Relaxed structures: Fm-3m TaN(100) on I-42d AgInTe2(110)

12 cells of TaN(100) on 2 of AgInTe2(110), with [011] along [1-10]; the film is strained by +2.2% and −1.3% in the plane and +0.1% along its normal. The learned potential PET-MAD placed the film on the substrate, for up to three pairs of terminations. DFT then relaxed up to 6 Å on each side of the interface, with the rest of the substrate held and the rest of the film rigid, and the same atoms of each slab alone.

The interface (20 Ag, 20 In, 72 N, 72 Ta and 40 Te atoms), relaxed in r2SCAN+rVV10:
224
Lattice="5.3875 7.4418 0 -10.2796 7.4418 0 0 0 50.4" pbc="T T F"
Te -1.247 6.55 7.643
Te -3.693 13.991 7.643
Te -6.416 10.289 8.144
Te 1.418 10.289 8.144
In -1.621 4.16 8.842
In -4.067 11.602 8.842
Ag -6.917 7.601 8.895
Ag 0.917 7.601 8.895
Ag -2.165 7.15 10.165
Ag -4.611 14.591 10.165
Te 0.016 2.611 10.473
In 2.587 3.719 10.466
Te -4.969 6.512 10.476
Te 2.864 6.512 10.476
Te -2.43 10.053 10.473
In 0.141 11.161 10.466
Te -3.843 2.807 12.738
Ag -1.223 3.721 12.718
Te -1.173 6.496 12.698
In -6.363 7.442 12.718
In 1.471 7.442 12.718
Te -6.289 10.248 12.738
Ag -3.669 11.163 12.718
Te -3.619 13.938 12.698
In 0 0 15.015
Te 0.073 2.807 14.995
Ag -5.14 3.721 15.015
Ag 2.694 3.721 15.015
Te -5.089 6.496 15.034
Te 2.744 6.496 15.034
In -2.446 7.442 15.015
Te -2.373 10.248 14.995
In -1.223 3.721 17.312
Te -8.983 6.527 17.331
Te -1.15 6.528 17.331
Ag -6.363 7.442 17.312
Ag 1.471 7.442 17.312
Te -6.312 10.217 17.292
Te 1.521 10.217 17.292
In -3.669 11.163 17.312
Ag 0 0 19.608
Te 0.05 2.775 19.628
In -5.14 3.721 19.608
In 2.694 3.721 19.608
Te -5.066 6.527 19.589
Te 2.767 6.527 19.589
Ag -2.446 7.442 19.608
Te -2.396 10.217 19.628
Te -3.843 2.807 21.925
Ag -1.223 3.721 21.905
Te -1.173 6.496 21.886
In -6.363 7.442 21.905
In 1.471 7.442 21.905
Te -6.289 10.248 21.925
Ag -3.669 11.163 21.905
Te -3.619 13.938 21.886
In 0 0 24.202
Te 0.073 2.807 24.183
Ag -5.14 3.721 24.202
Ag 2.694 3.721 24.202
Te -5.089 6.496 24.222
Te 2.744 6.496 24.222
In -2.446 7.442 24.202
Te -2.373 10.248 24.183
Te 1.56 10 26.297
Te -6.181 10.076 26.268
In -1.312 3.73 26.436
Ag -6.51 7.345 26.448
In -3.632 11.164 26.531
Ag 1.373 7.22 26.583
Te -3.752 13.997 26.643
Te -1.333 6.525 26.659
Ag -0.564 0.414 28.679
Te 0.217 2.992 28.723
Te 2.75 6.114 28.719
Ag -3.16 7.406 28.725
Te -2.197 10.031 28.71
In -4.591 3.449 28.824
Te -5.581 6.187 28.82
In -7.073 10.6 28.838
N -1.766 3.733 31.308
N 0.16 6.086 31.285
N 1.977 8.576 31.252
N -3.172 12.419 31.27
N -6.873 7.578 31.418
N -4.839 9.794 31.397
Ta 2.249 6.479 31.506
Ta -2.817 10.358 31.54
Ta -1.277 1.602 31.573
N 0.957 1.74 31.569
Ta -3.809 3.216 31.571
Ta 0.38 3.883 31.586
N 2.659 4.386 31.569
Ta -6.336 5.405 31.564
N -4.127 5.414 31.584
N 4.523 6.789 31.595
Ta -4.69 7.559 31.573
N -2.373 8.059 31.563
Ta -6.996 9.756 31.572
N -0.611 10.484 31.621
Ta -1.938 5.846 31.662
Ta -8.909 7.025 31.659
Ta -0.167 8.239 31.683
Ta -5.336 12.009 31.654
Ta -1.671 3.582 33.582
Ta 0.172 6.293 33.584
Ta -6.818 7.291 33.6
Ta 1.947 8.657 33.593
Ta -5.009 10.03 33.601
Ta -3.181 12.338 33.611
Ta 1.031 1.968 33.674
Ta 2.639 4.168 33.677
Ta -4.143 5.692 33.688
Ta 4.365 6.864 33.672
Ta -2.535 7.879 33.671
Ta -0.764 10.609 33.696
N -1.189 1.502 33.793
N -3.882 3.423 33.804
N 0.467 4.104 33.802
N -6.338 5.222 33.84
N -1.953 5.742 33.785
N 2.313 6.416 33.79
N -9.039 7.127 33.763
N -4.707 7.853 33.782
N -0.31 8.442 33.812
N -7.094 9.457 33.842
N -2.833 10.096 33.782
N -5.441 12.182 33.808
N -1.591 3.619 35.803
N 0.202 6.149 35.811
N -6.724 7.347 35.829
N -2.349 7.98 35.846
N 2.007 8.593 35.789
N -4.93 9.887 35.835
N -3.128 12.323 35.802
N 0.978 1.79 35.855
N 2.781 4.255 35.862
N -4.158 5.504 35.87
N 4.568 6.76 35.85
N -0.56 10.473 35.867
Ta 0.579 3.972 36.042
Ta -4.547 7.712 36.029
Ta -1.204 1.463 36.081
Ta -3.763 3.314 36.057
Ta -6.328 5.196 36.081
Ta -1.963 5.782 36.072
Ta 2.383 6.411 36.071
Ta -8.906 7.052 36.059
Ta -0.167 8.319 36.058
Ta -7.09 9.511 36.069
Ta -2.745 10.143 36.06
Ta -5.305 12.062 36.052
Ta 0.662 2.014 38.041
Ta -1.908 3.874 38.041
Ta 2.458 4.494 38.041
Ta -4.478 5.735 38.041
Ta -0.112 6.355 38.041
Ta 4.253 6.975 38.041
Ta -7.048 7.595 38.041
Ta -2.682 8.215 38.041
Ta 1.683 8.835 38.041
Ta -5.252 10.076 38.041
Ta -0.886 10.696 38.041
Ta -3.456 12.556 38.041
N -1.53 1.71 38.232
N -4.1 3.57 38.232
N 0.266 4.19 38.232
N -6.67 5.431 38.232
N -2.304 6.051 38.232
N 2.062 6.671 38.232
N -9.24 7.291 38.232
N -4.874 7.911 38.232
N -0.508 8.531 38.232
N -7.444 9.772 38.232
N -3.078 10.392 38.232
N -5.648 12.252 38.232
N 0.741 1.962 40.24
N -1.829 3.823 40.24
N 2.537 4.443 40.24
N -4.399 5.683 40.24
N -0.033 6.304 40.24
N 4.333 6.924 40.24
N -6.969 7.544 40.24
N -2.603 8.164 40.24
N 1.763 8.784 40.24
N -5.173 10.024 40.24
N -0.807 10.645 40.24
N -3.377 12.505 40.24
Ta -1.446 1.656 40.485
Ta -4.016 3.516 40.485
Ta 0.35 4.137 40.485
Ta -6.586 5.377 40.485
Ta -2.22 5.997 40.485
Ta 2.146 6.617 40.485
Ta -9.156 7.237 40.485
Ta -4.79 7.857 40.485
Ta -0.424 8.477 40.485
Ta -7.36 9.718 40.485
Ta -2.994 10.338 40.485
Ta -5.564 12.198 40.485
Ta 0.628 2.031 42.406
Ta -1.942 3.891 42.406
Ta 2.424 4.511 42.406
Ta -4.512 5.752 42.406
Ta -0.146 6.372 42.406
Ta 4.22 6.992 42.406
Ta -7.082 7.612 42.406
Ta -2.716 8.232 42.406
Ta 1.65 8.852 42.406
Ta -5.286 10.093 42.406
Ta -0.92 10.713 42.406
Ta -3.49 12.573 42.406
N -1.553 1.72 42.761
N -4.123 3.58 42.761
N 0.243 4.2 42.761
N -6.692 5.44 42.761
N -2.327 6.061 42.761
N 2.039 6.681 42.761
N -9.262 7.301 42.761
N -4.897 7.921 42.761
N -0.531 8.541 42.761
N -7.466 9.782 42.761
N -3.101 10.402 42.761
N -5.671 12.262 42.761

The strained slab of Fm-3m TaN(100) alone (72 N and 72 Ta atoms), relaxed in r2SCAN+rVV10:
144
Lattice="5.3875 7.4418 0 -10.2796 7.4418 0 0 0 25.6" pbc="T T F"
N 1.108 1.718 7.021
N -4.034 5.441 7.022
N 2.881 4.264 7.095
N 0.276 6.044 7.071
N 4.633 6.68 7.102
N -2.263 7.986 7.087
N 2.126 8.597 7.075
N -4.86 9.766 7.066
N -0.51 10.405 7.092
N -3.013 12.316 7.071
N -1.477 3.588 7.186
N -6.612 7.308 7.175
Ta 2.403 6.447 7.447
Ta -2.732 10.167 7.445
Ta -1.046 1.388 7.467
Ta -3.698 3.27 7.463
Ta 0.746 3.866 7.465
Ta -6.189 5.112 7.465
Ta -1.869 5.803 7.462
Ta -8.828 6.992 7.463
Ta -4.395 7.591 7.463
Ta -0.113 8.27 7.459
Ta -7.005 9.518 7.461
Ta -5.247 11.988 7.459
Ta 0.989 1.794 9.411
Ta -1.648 3.708 9.394
Ta 2.722 4.186 9.388
Ta -4.148 5.514 9.411
Ta 0.312 6.199 9.4
Ta 4.645 6.849 9.391
Ta -6.789 7.426 9.391
Ta -2.414 7.909 9.386
Ta 1.983 8.509 9.402
Ta -4.831 9.919 9.398
Ta -0.491 10.568 9.389
Ta -3.157 12.232 9.4
N -1.236 1.553 9.593
N -3.748 3.294 9.61
N 0.529 3.986 9.59
N -6.372 5.271 9.59
N -1.913 5.83 9.608
N 2.514 6.363 9.578
N -8.891 7.017 9.611
N -4.609 7.705 9.587
N -0.241 8.36 9.568
N -7.055 9.549 9.608
N -2.627 10.086 9.575
N -5.383 12.082 9.567
N 1.068 1.746 11.591
N -1.496 3.605 11.593
N 2.852 4.204 11.585
N -4.072 5.467 11.591
N 0.307 6.102 11.59
N 4.674 6.728 11.588
N -6.638 7.324 11.591
N -2.29 7.927 11.584
N 2.082 8.548 11.591
N -4.831 9.822 11.588
N -0.464 10.449 11.586
N -3.058 12.27 11.59
Ta -0.101 8.267 11.848
Ta -5.239 11.986 11.848
Ta -1.109 1.436 11.86
Ta -3.656 3.276 11.872
Ta 0.687 3.915 11.861
Ta -6.25 5.156 11.86
Ta -1.861 5.76 11.871
Ta 2.51 6.37 11.867
Ta -8.797 6.997 11.871
Ta -4.455 7.636 11.86
Ta -6.999 9.48 11.871
Ta -2.628 10.093 11.866
Ta 0.725 1.976 13.826
Ta -1.845 3.837 13.826
Ta 2.521 4.457 13.826
Ta -4.415 5.697 13.826
Ta -0.049 6.317 13.826
Ta 4.317 6.938 13.826
Ta -6.985 7.558 13.826
Ta -2.619 8.178 13.826
Ta 1.747 8.798 13.826
Ta -5.189 10.038 13.826
Ta -0.823 10.658 13.826
Ta -3.393 12.519 13.826
N -1.467 1.673 14.017
N -4.037 3.533 14.017
N 0.329 4.153 14.017
N -6.606 5.393 14.017
N -2.241 6.014 14.017
N 2.125 6.634 14.017
N -9.176 7.254 14.017
N -4.811 7.874 14.017
N -0.445 8.494 14.017
N -7.38 9.735 14.017
N -3.015 10.355 14.017
N -5.585 12.215 14.017
N 0.804 1.925 16.025
N -1.766 3.785 16.025
N 2.6 4.406 16.025
N -4.336 5.646 16.025
N 0.03 6.266 16.025
N 4.396 6.886 16.025
N -6.905 7.507 16.025
N -2.54 8.127 16.025
N 1.826 8.747 16.025
N -5.11 9.987 16.025
N -0.744 10.607 16.025
N -3.314 12.468 16.025
Ta -1.382 1.619 16.27
Ta -3.952 3.479 16.27
Ta 0.413 4.099 16.27
Ta -6.522 5.339 16.27
Ta -2.156 5.96 16.27
Ta 2.209 6.58 16.27
Ta -9.092 7.2 16.27
Ta -4.726 7.82 16.27
Ta -0.361 8.44 16.27
Ta -7.296 9.681 16.27
Ta -2.931 10.301 16.27
Ta -5.5 12.161 16.27
Ta 0.691 1.994 18.191
Ta -1.878 3.854 18.191
Ta 2.487 4.474 18.191
Ta -4.448 5.714 18.191
Ta -0.083 6.335 18.191
Ta 4.283 6.955 18.191
Ta -7.018 7.575 18.191
Ta -2.652 8.195 18.191
Ta 1.713 8.815 18.191
Ta -5.222 10.056 18.191
Ta -0.857 10.676 18.191
Ta -3.427 12.536 18.191
N -1.489 1.682 18.546
N -4.059 3.543 18.546
N 0.307 4.163 18.546
N -6.629 5.403 18.546
N -2.263 6.023 18.546
N 2.102 6.644 18.546
N -9.199 7.264 18.546
N -4.833 7.884 18.546
N -0.468 8.504 18.546
N -7.403 9.744 18.546
N -3.037 10.364 18.546
N -5.607 12.225 18.546
